Relaxed structures from a DFT study of interstitial H near the interface of amorphous HfO2 on amorphous InGa3Zn2O8

They can include metastable forms and reference structures, such as a clean host or a free molecule. Learned potentials proposed many of the starting structures, and made any amorphous part.

A periodic cell (Ga30HHf40In10O160Zn20, net moment 1 μB), relaxed in r2SCAN:
261
Lattice="11 0 0 0 11 0 0 0 25.96" pbc="T T T"
O 6.292 8.389 0.006
Ga 0.854 4.844 0.205
O 0.613 1.315 0.342
Ga 1.818 9.323 0.578
O 4.245 10.986 0.641
O 4.505 5.735 0.709
O 0.632 7.939 0.742
O 3.466 8.457 0.913
Zn 4.749 1.886 0.996
O 10.247 5.802 0.95
In 9.717 2.449 1.092
O 7.66 9.983 1.321
Zn 7.264 0.877 1.724
O 1.826 5.485 1.691
O 7.169 5.873 1.704
Zn 7.073 7.974 1.805
In 9.749 9.848 1.868
O 0.998 10.341 1.916
Ga 1.377 1.283 2.12
O 6.213 2.613 2.122
Zn 5.728 4.568 2.124
Ga 4.496 9.774 2.095
O 3.131 2.02 2.16
Ga 0.502 6.762 2.273
O 9.058 7.799 2.293
O 0.558 3.024 2.361
O 9.31 0.881 2.47
O 8.851 3.715 2.54
Ga 8.878 5.591 2.537
In 3.457 6.765 2.484
Zn 2.641 3.829 2.706
O 5.224 8.076 2.856
O 5.74 0.059 2.978
O 1.686 7.867 3.143
O 4.239 4.903 3.37
O 3.311 10.168 3.452
O 10.575 5.786 3.554
Zn 4.024 1.003 3.709
Zn 7.553 2.822 3.651
Ga 1.476 9.669 3.741
Ga 0.17 4.062 3.886
O 1.161 0.756 4.043
O 10.297 9.655 3.993
O 8.15 6.07 4.266
In 10.076 0.813 4.524
O 1.901 4.263 4.55
In 9.065 7.952 4.49
Ga 6.734 10.661 4.463
Ga 5.455 7.892 4.715
O 7.107 8.894 4.657
O 7.999 1.005 4.92
O 3.445 6.892 4.868
O 10.223 2.98 5.03
O 6.565 3.581 5.066
Ga 3.467 5.045 5.174
O 3.673 1.983 5.258
Ga 7.204 5.195 5.541
O 1.616 9.326 5.597
O 5.88 6.439 5.716
O 5.868 0.236 5.98
In 1.9 1.243 6.025
Ga 2.752 8.025 6.128
Zn 5.058 2.899 6.172
O 4.571 8.691 6.334
O 9.735 7.91 6.456
O 10.82 0.342 6.556
Zn 0.01 9.33 6.694
Ga 7.452 1.108 6.771
Ga 10.443 3.412 6.806
O 4.072 4.527 6.852
Ga 4.739 10.376 7.12
O 1.065 2.681 7.308
O 7.929 5.196 7.261
O 10.532 5.165 7.282
O 3.035 0.023 7.404
Zn 5.655 7.234 7.418
O 6.311 2.331 7.569
O 9.093 2.322 7.574
Ga 9.121 6.618 7.616
O 2.038 7.44 7.719
O 8.322 10.761 7.785
Ga 9.936 0.641 8.221
O 7.405 7.648 8.241
Zn 0.935 5.884 8.268
O 5.782 10.406 8.622
In 7.693 3.614 8.668
O 0.388 9.842 8.668
Ga 4.21 4.662 8.787
O 4.553 6.651 8.894
Ga 7.451 9.426 8.858
Ga 2.2 10.343 8.907
Zn 1.765 2.659 9.023
Zn 5.468 1.524 9.172
O 3.772 2.862 9.155
O 10.206 6.912 9.211
Ga 2.858 7.395 9.454
O 6.018 4.615 9.623
O 2.37 5.469 9.603
O 3.469 9.182 9.584
O 1.957 0.78 9.99
Ga 10.72 8.696 10.009
O 9.914 1.032 10.063
O 7.18 2.047 10.077
O 8.949 9.348 10.14
In 6.341 6.648 10.187
O 8.873 4.166 10.452
O 6.431 8.837 10.498
O 1.343 7.853 10.605
Ga 9.565 5.881 10.673
Ga 4.871 9.892 10.682
O 4.866 0.714 10.802
O 1.133 3.148 10.771
Ga 8.297 0.926 11.01
Zn 0.491 0.461 11.156
In 3.332 2.003 11.199
O 8.162 6.867 11.205
Ga 1.851 4.817 11.402
Zn 7.197 3.476 11.523
O 3.549 4.036 11.692
O 10.986 5.342 11.694
Ga 7.962 8.806 11.693
O 5.094 6.699 11.876
O 0.095 9.625 11.868
In 10.256 3.146 11.986
O 7.692 10.683 12.224
O 4.513 9.381 12.403
O 8.331 2.107 12.505
Ga 4.748 5.074 12.514
Ga 1.15 8.069 12.492
O 10.991 1.315 12.85
O 2.121 6.353 12.824
O 2.837 0.968 12.946
O 6.248 4.132 12.985
Zn 5.7 8.075 13.188
O 1.32 3.766 13.339
O 10.606 7.435 13.421
O 7.6 8.263 13.396
Zn 10.368 10.411 13.468
Zn 3.453 10.24 13.641
O 9.731 4.194 13.806
Hf 0.258 5.54 13.859
Hf 7.424 0.82 14.067
Hf 1.58 1.991 14.078
O 2.12 8.641 14.07
O 4.3 5.249 14.369
Zn 8.942 7.487 14.527
O 5.74 2.029 14.696
Hf 3.191 6.935 14.689
O 8.912 10.679 14.735
Hf 5.731 4.02 15.032
O 4.936 7.949 14.977
O 0.498 10.739 15.073
O 8.489 2.144 15.332
O 6.121 10.619 15.28
O 1.672 5.69 15.36
O 3.063 2.475 15.497
O 7.32 5.067 15.599
O 10.078 5.96 15.615
O 3.297 10.594 15.553
O 0.448 2.146 15.767
Hf 9.129 4.102 15.783
Hf 9.946 0.839 16.097
Hf 4.609 0.999 16.095
O 7.969 7.893 16.158
Hf 1.579 9.454 16.153
Hf 6.183 8.865 16.407
O 2.734 7.675 16.594
O 0.007 8.104 16.717
O 5.422 3.931 17.038
O 10.962 4.102 17.036
Hf 1.838 2.975 17.141
Hf 0.692 6.198 17.065
O 5.496 7.158 17.545
O 10.1 10.377 17.503
O 5.941 1.19 17.613
O 8.451 4.267 17.715
Hf 9.148 8.492 17.741
Hf 6.852 5.594 17.802
O 9.517 1.817 17.886
O 3.49 1.86 17.889
O 4.956 9.676 17.944
O 7.499 9.695 17.914
O 2.109 10.085 17.929
O 2.191 4.803 18.009
Hf 3.731 8.027 18.409
O 1.039 1.78 18.578
O 8.234 6.845 18.698
Hf 5.272 2.827 18.802
Hf 10.059 3.624 18.881
O 10.761 5.747 18.901
O 1.686 7.458 18.935
Hf 6.4 10.928 19.202
Hf 10.061 0.398 19.253
Hf 2.655 0.51 19.314
O 6.09 4.737 19.435
O 10.179 8.441 19.533
O 3.847 6.415 19.677
O 6.913 2.069 19.789
Hf 1.785 5.583 19.908
O 4.613 0.915 19.987
O 3.246 9.371 20.086
O 0.752 10.773 20.212
O 8.364 10.783 20.156
O 0.721 3.887 20.325
O 8.861 4.509 20.255
O 4.173 3.43 20.43
Hf 9.463 6.484 20.408
Hf 1.072 8.749 20.409
O 9.84 2.068 20.461
O 6.109 9.755 20.952
O 2.348 1.599 21.137
Hf 4.743 5.3 21.189
O 0.41 6.824 21.246
Hf 7.613 3.245 21.268
O 8.13 7.742 21.36
Hf 0.537 2.277 21.529
O 2.641 5.575 21.749
Hf 7.973 9.66 21.846
Hf 4.331 9.022 21.886
Hf 4.196 1.997 22.001
O 6.648 4.899 21.983
O 5.301 7.178 21.997
O 10.321 9.388 21.982
O 2.267 8.427 22.153
H 10.328 8.458 22.272
O 6.219 2.119 22.486
O 9.142 5.724 22.453
O 4.201 10.947 22.517
O 8.685 2.814 22.932
O 4.24 3.962 22.904
Hf 7.233 6.674 22.947
O 0.452 3.481 23.112
Hf 1.629 6.736 23.078
O 0.407 0.927 23.234
O 7.131 8.716 23.506
O 8.726 10.704 23.511
Hf 9.639 4.385 23.866
O 0.218 8.175 23.918
Hf 10.733 10.176 23.925
O 3.138 1.693 24.015
O 4.236 8.912 24.023
Hf 7.079 2.209 24.4
O 5.795 5.963 24.45
O 3.104 6.366 24.387
O 0.297 5.79 24.517
Hf 3.898 10.85 24.558
O 6.045 0.291 24.659
Hf 1.251 2.211 24.657
O 8.458 6.574 24.72
Hf 4.139 4.487 24.797
O 1.836 10.231 24.934
O 8.011 3.931 25.052
Hf 7.486 9.981 25.174
O 5.403 2.989 25.386
Hf 10.163 7.334 25.441
Hf 4.641 7.451 25.375
O 10.656 3.496 25.516
O 2.318 3.832 25.459
O 9.643 9.429 25.587
O 8.187 1.255 25.846
Zn 7.185 5.481 25.815

A periodic cell (Ga30HHf40In10O160Zn20, net moment 1 μB), relaxed in r2SCAN:
261
Lattice="11 0 0 0 11 0 0 0 25.96" pbc="T T T"
Ga 0.907 4.844 0.187
O 0.659 1.303 0.348
Ga 1.83 9.283 0.523
O 0.783 7.789 0.578
O 4.238 10.982 0.637
O 4.542 5.718 0.718
O 3.506 8.45 0.895
Zn 4.748 1.877 0.979
O 10.263 5.688 1.01
In 9.721 2.456 1.083
O 7.628 9.967 1.353
Zn 7.246 0.875 1.72
O 1.849 5.444 1.711
O 7.2 5.86 1.707
Zn 7.101 7.954 1.776
In 9.746 9.91 1.817
O 9.207 7.793 1.923
O 0.999 10.285 1.875
Ga 1.391 1.265 2.11
O 6.203 2.605 2.131
Zn 5.736 4.559 2.138
Ga 4.502 9.765 2.08
O 3.143 2.003 2.171
Ga 0.524 6.727 2.255
O 0.56 3.001 2.381
O 9.318 0.894 2.472
Ga 8.899 5.517 2.526
In 3.478 6.751 2.46
O 8.852 3.667 2.577
Zn 2.654 3.807 2.719
O 5.242 8.065 2.841
O 5.736 0.054 2.984
O 1.689 7.857 3.086
O 4.248 4.895 3.378
O 3.319 10.148 3.443
O 10.578 5.797 3.578
Zn 4.04 0.987 3.71
Zn 7.537 2.774 3.667
Ga 1.492 9.648 3.704
Ga 0.186 4.055 3.895
O 10.255 9.616 3.936
O 1.157 0.708 4.02
O 8.142 6.122 4.204
Ga 6.757 10.645 4.447
In 10.079 0.808 4.518
In 9.12 7.934 4.476
O 1.912 4.248 4.564
O 7.154 8.878 4.599
Ga 5.478 7.898 4.694
O 8.002 1.009 4.913
O 3.441 6.895 4.853
O 10.243 2.97 5.04
O 6.565 3.61 5.05
Ga 3.471 5.055 5.171
O 3.686 1.952 5.27
Ga 7.225 5.218 5.511
O 1.597 9.294 5.561
O 5.898 6.451 5.701
O 5.894 0.204 5.972
In 1.901 1.221 6.014
Ga 2.761 8.027 6.119
Zn 5.063 2.911 6.162
O 4.584 8.69 6.314
O 10.819 0.322 6.539
O 9.751 7.897 6.454
Zn 0.027 9.314 6.708
Ga 7.456 1.092 6.772
Ga 10.456 3.402 6.815
O 4.081 4.535 6.846
Ga 4.747 10.37 7.114
O 7.95 5.194 7.229
O 1.067 2.646 7.313
O 10.546 5.154 7.295
Zn 5.661 7.23 7.41
O 3.03 10.99 7.389
O 6.316 2.325 7.554
O 9.1 2.312 7.572
Ga 9.128 6.617 7.621
O 2.044 7.457 7.717
O 8.333 10.749 7.781
Ga 9.945 0.632 8.219
O 7.41 7.645 8.238
Zn 0.941 5.896 8.274
O 5.787 10.411 8.615
In 7.699 3.614 8.655
O 0.39 9.848 8.67
Ga 4.216 4.667 8.782
O 4.558 6.658 8.887
Ga 7.454 9.423 8.86
Ga 2.207 10.342 8.914
Zn 1.775 2.658 9.024
Zn 5.472 1.529 9.169
O 3.779 2.867 9.152
O 10.212 6.916 9.211
Ga 2.864 7.4 9.456
O 6.027 4.623 9.598
O 2.376 5.478 9.604
O 3.477 9.185 9.591
O 1.966 0.782 9.991
Ga 10.723 8.705 10.02
O 9.917 1.026 10.061
O 7.186 2.049 10.07
O 8.951 9.346 10.142
In 6.341 6.652 10.187
O 8.873 4.17 10.442
O 6.434 8.842 10.496
O 1.346 7.862 10.608
Ga 9.565 5.884 10.672
Ga 4.876 9.897 10.691
O 4.867 0.719 10.798
O 1.135 3.153 10.767
Ga 8.301 0.931 11.014
Zn 0.497 0.47 11.159
In 3.336 2.01 11.207
O 8.162 6.869 11.201
Ga 1.849 4.82 11.406
Zn 7.202 3.479 11.521
O 3.549 4.045 11.687
O 10.987 5.346 11.691
Ga 7.962 8.809 11.698
O 5.093 6.71 11.872
O 0.099 9.634 11.873
In 10.258 3.151 11.994
O 7.699 10.687 12.229
O 4.521 9.39 12.411
O 8.333 2.113 12.504
Ga 4.742 5.086 12.517
Ga 1.149 8.075 12.5
O 10.991 1.319 12.85
O 2.119 6.36 12.829
O 2.834 0.977 12.951
O 6.24 4.136 12.973
Zn 5.697 8.076 13.205
O 1.313 3.767 13.336
O 10.601 7.442 13.419
O 7.598 8.26 13.397
Zn 10.371 10.423 13.478
Zn 3.463 10.251 13.648
O 9.725 4.204 13.806
Hf 0.252 5.548 13.86
Hf 7.421 0.819 14.082
Hf 1.575 1.995 14.092
O 2.118 8.648 14.082
O 4.298 5.26 14.368
Zn 8.932 7.49 14.542
O 5.737 2.034 14.697
Hf 3.182 6.94 14.708
O 8.917 10.688 14.75
Hf 5.73 4.028 15.028
O 4.921 7.962 14.988
O 0.504 10.764 15.083
O 8.484 2.152 15.341
O 6.122 10.629 15.294
O 1.659 5.69 15.362
O 3.052 2.485 15.507
O 7.314 5.084 15.585
O 10.067 5.977 15.611
O 3.305 10.605 15.551
O 0.438 2.167 15.777
Hf 9.12 4.114 15.785
Hf 9.944 0.853 16.118
Hf 4.606 1.017 16.108
O 7.949 7.909 16.169
Hf 1.579 9.469 16.159
Hf 6.165 8.875 16.439
O 2.699 7.671 16.616
O 10.993 8.127 16.721
O 5.417 3.928 17.024
O 10.95 4.122 17.04
Hf 0.676 6.221 17.064
Hf 1.832 2.995 17.156
O 10.103 10.397 17.53
O 5.933 1.191 17.629
O 5.463 7.177 17.554
O 8.431 4.279 17.706
Hf 6.837 5.631 17.791
Hf 9.136 8.509 17.755
O 9.513 1.836 17.904
O 3.488 1.882 17.904
O 7.487 9.705 17.927
O 2.17 10.092 17.915
O 2.179 4.839 18.013
O 4.947 9.688 17.988
Hf 3.679 8.077 18.442
O 1.038 1.787 18.58
O 8.227 6.853 18.677
Hf 5.275 2.841 18.8
Hf 10.038 3.651 18.879
O 10.746 5.777 18.893
O 1.648 7.52 19
Hf 6.389 10.929 19.234
Hf 10.061 0.425 19.28
Hf 2.645 0.511 19.329
O 6.046 4.784 19.41
O 10.137 8.448 19.566
O 3.823 6.462 19.709
O 6.907 2.092 19.798
Hf 1.775 5.629 19.907
O 4.606 0.919 20.011
O 3.209 9.386 20.147
O 8.346 10.813 20.146
O 8.835 4.527 20.247
O 0.768 10.776 20.188
O 0.709 3.922 20.302
O 4.182 3.43 20.432
Hf 9.452 6.498 20.417
O 9.831 2.101 20.491
Hf 0.982 8.764 20.535
O 6.127 9.743 20.982
O 2.335 1.629 21.156
Hf 4.761 5.297 21.171
Hf 7.648 3.224 21.29
O 0.394 6.792 21.28
O 8.06 7.704 21.311
Hf 0.541 2.357 21.544
O 2.638 5.538 21.755
Hf 8.083 9.637 21.827
Hf 4.35 9.014 21.88
Hf 4.209 1.985 21.993
O 6.663 4.881 21.968
O 5.313 7.16 22.026
O 10.254 9.517 21.973
O 2.235 8.382 22.241
O 9.163 5.741 22.447
O 6.24 2.106 22.494
O 4.182 10.935 22.516
O 4.262 3.952 22.896
Hf 7.257 6.655 22.933
O 8.703 2.853 22.977
O 0.484 3.553 23.129
Hf 1.654 6.647 23.091
H 10.407 7.842 23.082
O 0.385 0.986 23.243
O 7.308 8.671 23.538
O 8.652 10.815 23.523
O 10.963 8.075 23.847
Hf 10.614 10.238 23.786
Hf 9.634 4.446 23.94
O 3.153 1.687 24.026
O 4.306 8.897 24.015
Hf 7.125 2.156 24.396
O 3.138 6.336 24.39
O 5.826 5.926 24.453
Hf 3.88 10.827 24.549
O 0.288 5.812 24.594
O 6.04 0.273 24.667
Hf 1.268 2.215 24.662
O 8.519 6.397 24.722
Hf 4.182 4.453 24.787
O 1.848 10.162 24.871
O 8.061 3.838 25.166
Hf 7.482 9.979 25.189
O 5.442 2.965 25.38
Hf 4.668 7.431 25.363
O 10.695 3.475 25.521
O 2.36 3.822 25.465
O 9.643 9.443 25.57
Hf 10.024 7.326 25.687
Zn 7.157 5.39 25.827
O 8.198 1.193 25.877
O 6.337 8.346 25.939

A periodic cell (Ga30HHf40In10O160Zn20, charge -1), relaxed in r2SCAN:
261
Lattice="11 0 0 0 11 0 0 0 25.96" pbc="T T T"
Ga 0.833 4.88 0.139
O 0.559 1.349 0.419
Ga 1.769 9.358 0.514
O 4.491 5.734 0.735
O 4.34 10.987 0.676
O 0.463 8.079 0.776
O 10.223 5.874 0.9
O 3.424 8.457 0.892
Zn 4.759 1.893 0.996
In 9.705 2.437 1.078
O 7.624 9.945 1.323
O 1.791 5.514 1.641
Zn 7.247 0.833 1.709
O 7.143 5.851 1.724
Zn 7.052 7.962 1.778
In 9.751 9.816 1.815
O 1.044 10.363 1.948
Ga 1.379 1.284 2.136
O 6.199 2.63 2.146
Zn 5.666 4.578 2.083
Ga 4.478 9.768 2.096
O 3.136 2.019 2.178
Ga 0.454 6.791 2.199
O 0.581 3.028 2.41
In 3.424 6.763 2.43
O 8.986 7.784 2.36
O 9.294 0.862 2.482
O 8.9 3.733 2.549
Ga 8.885 5.628 2.489
Zn 2.568 3.842 2.68
O 5.2 8.068 2.852
O 5.748 0.063 3.013
O 1.673 7.841 3.127
O 4.187 4.891 3.369
O 10.574 5.814 3.53
O 3.333 10.149 3.499
Zn 7.541 2.888 3.6
Zn 4.036 1.007 3.7
Ga 1.487 9.643 3.717
Ga 0.119 4.085 3.878
O 10.285 9.639 3.986
O 1.155 0.752 4.078
O 8.174 6.028 4.292
In 10.065 0.794 4.494
In 9.038 7.939 4.488
Ga 6.73 10.635 4.481
O 1.854 4.273 4.581
Ga 5.415 7.861 4.703
O 7.068 8.867 4.711
O 3.451 6.897 4.872
O 8.011 0.946 4.961
O 10.204 2.971 5.032
O 6.601 3.539 5.102
Ga 3.43 5.042 5.154
O 3.673 1.97 5.268
Ga 7.204 5.178 5.544
O 1.598 9.305 5.588
O 5.873 6.416 5.713
O 5.853 0.229 5.993
In 1.892 1.243 6.011
Ga 2.739 8.017 6.124
Zn 5.054 2.897 6.165
O 4.555 8.676 6.352
O 9.717 7.896 6.458
O 10.799 0.326 6.562
Zn 10.988 9.321 6.666
Ga 7.436 1.098 6.77
Ga 10.43 3.394 6.796
O 4.056 4.522 6.836
Ga 4.725 10.364 7.12
O 1.044 2.653 7.309
O 10.521 5.14 7.297
O 7.923 5.183 7.274
O 3.017 0.009 7.39
Zn 5.649 7.223 7.406
O 6.299 2.318 7.578
O 9.08 2.312 7.577
Ga 9.11 6.605 7.618
O 2.028 7.417 7.711
O 8.296 10.752 7.799
Ga 9.915 0.628 8.209
O 7.393 7.636 8.234
Zn 0.923 5.87 8.273
O 5.759 10.384 8.629
In 7.684 3.597 8.674
O 0.383 9.804 8.655
Ga 4.198 4.657 8.767
O 4.542 6.648 8.884
Ga 7.44 9.408 8.86
Ga 2.182 10.326 8.89
Zn 1.761 2.652 9.013
O 3.76 2.86 9.145
Zn 5.454 1.535 9.181
O 10.198 6.892 9.209
Ga 2.847 7.381 9.445
O 6.002 4.612 9.581
O 2.366 5.454 9.594
O 3.45 9.171 9.57
O 1.937 0.769 9.959
O 9.909 0.997 10.041
Ga 10.717 8.679 10.011
O 7.175 2.034 10.086
O 8.945 9.318 10.13
In 6.324 6.632 10.184
O 8.866 4.149 10.439
O 6.429 8.823 10.489
O 1.337 7.826 10.599
Ga 9.558 5.86 10.678
Ga 4.867 9.887 10.656
O 4.828 0.71 10.783
O 1.142 3.136 10.76
Ga 8.308 0.92 11.017
Zn 0.49 0.434 11.144
In 3.294 1.996 11.205
O 8.148 6.845 11.183
Ga 1.849 4.804 11.41
Zn 7.221 3.461 11.544
O 3.545 4.023 11.69
O 10.981 5.316 11.685
Ga 7.96 8.792 11.691
O 5.078 6.682 11.864
O 0.086 9.597 11.858
In 10.273 3.138 12.024
O 7.704 10.668 12.218
O 4.524 9.369 12.374
O 8.345 2.096 12.502
Ga 4.736 5.061 12.53
Ga 1.141 8.034 12.492
O 10.966 1.28 12.812
O 2.115 6.313 12.816
O 2.785 0.919 12.908
O 6.245 4.128 12.967
Zn 5.696 8.06 13.185
O 1.278 3.704 13.334
O 10.594 7.399 13.399
O 7.602 8.228 13.382
Zn 10.376 10.403 13.472
Zn 3.467 10.219 13.621
O 9.705 4.2 13.804
Hf 0.257 5.513 13.875
O 2.115 8.615 14.048
Hf 7.423 0.798 14.095
Hf 1.549 1.916 14.107
O 4.311 5.239 14.377
Zn 8.929 7.434 14.539
O 5.733 2.021 14.702
Hf 3.189 6.924 14.71
O 8.937 10.67 14.743
Hf 5.762 4.016 15.043
O 4.928 7.941 14.962
O 0.558 10.822 15.046
O 8.466 2.127 15.345
O 6.138 10.608 15.258
O 1.671 5.666 15.368
O 3.022 2.417 15.482
O 3.321 10.566 15.512
O 7.353 5.057 15.583
O 10.085 5.948 15.613
O 0.364 2.226 15.744
Hf 9.16 4.074 15.816
Hf 9.947 0.848 16.122
Hf 4.611 0.981 16.114
Hf 1.58 9.466 16.149
O 7.962 7.874 16.154
Hf 6.178 8.856 16.424
O 2.713 7.677 16.593
O 0.007 8.113 16.686
O 5.416 3.94 17.019
Hf 1.838 3.009 17.139
O 10.972 4.131 17.065
Hf 0.704 6.216 17.091
O 5.493 7.181 17.545
O 10.144 10.379 17.504
O 5.965 1.204 17.603
O 8.454 4.26 17.714
Hf 9.149 8.491 17.737
Hf 6.868 5.622 17.8
O 9.518 1.818 17.901
O 3.514 1.883 17.872
O 4.957 9.715 17.897
O 7.51 9.702 17.89
O 2.176 10.112 17.87
O 2.2 4.835 18.013
Hf 3.697 8.084 18.439
O 1.06 1.816 18.533
O 8.248 6.84 18.675
Hf 5.291 2.838 18.799
Hf 10.079 3.632 18.911
O 10.765 5.762 18.911
O 1.663 7.512 18.966
Hf 6.42 10.937 19.219
Hf 10.062 0.396 19.278
Hf 2.688 0.514 19.306
O 6.091 4.764 19.414
O 10.145 8.423 19.524
O 3.846 6.456 19.665
O 6.931 2.092 19.794
Hf 1.787 5.624 19.928
O 4.639 0.937 19.98
O 3.293 9.436 20.067
O 0.81 10.79 20.113
O 8.355 10.785 20.134
O 0.734 3.902 20.333
O 8.862 4.51 20.252
O 4.189 3.441 20.418
O 9.877 2.066 20.472
Hf 9.472 6.488 20.452
Hf 0.977 8.784 20.502
O 6.142 9.732 20.903
O 2.357 1.602 21.129
Hf 4.747 5.326 21.178
Hf 7.608 3.265 21.291
O 0.416 6.803 21.278
O 8.046 7.665 21.306
Hf 0.555 2.293 21.567
O 2.672 5.585 21.739
O 10.335 9.538 21.828
Hf 8.092 9.589 21.825
Hf 4.391 9.047 21.878
Hf 4.204 2.013 21.997
O 6.647 4.915 21.984
O 5.269 7.165 22.022
O 2.326 8.422 22.081
O 9.146 5.704 22.443
O 6.221 2.139 22.494
O 4.247 10.968 22.524
O 8.685 2.829 22.946
O 4.248 3.972 22.886
Hf 7.249 6.684 22.968
Hf 1.667 6.783 23.076
O 0.381 0.912 23.24
O 0.465 3.463 23.155
O 7 8.732 23.439
O 8.617 10.75 23.473
H 9.382 8.344 23.646
Hf 10.609 10.081 23.702
Hf 9.612 4.404 23.905
O 3.165 1.74 23.994
O 4.199 8.929 24.037
O 0.63 8.319 24.089
Hf 7.103 2.172 24.402
O 0.286 5.827 24.445
O 3.11 6.323 24.401
O 5.779 5.93 24.467
Hf 3.937 10.887 24.566
O 6.077 0.298 24.691
Hf 1.247 2.127 24.683
O 8.459 6.416 24.734
Hf 4.12 4.45 24.776
O 1.97 10.467 25.042
O 8.016 3.863 25.114
Hf 7.485 9.93 25.131
Hf 10.163 7.442 25.232
Hf 4.626 7.444 25.34
O 5.407 2.976 25.396
O 10.662 3.507 25.523
O 2.298 3.813 25.462
O 9.614 9.516 25.608
Zn 7.163 5.426 25.831
O 8.19 1.257 25.897
O 6.308 8.33 25.934
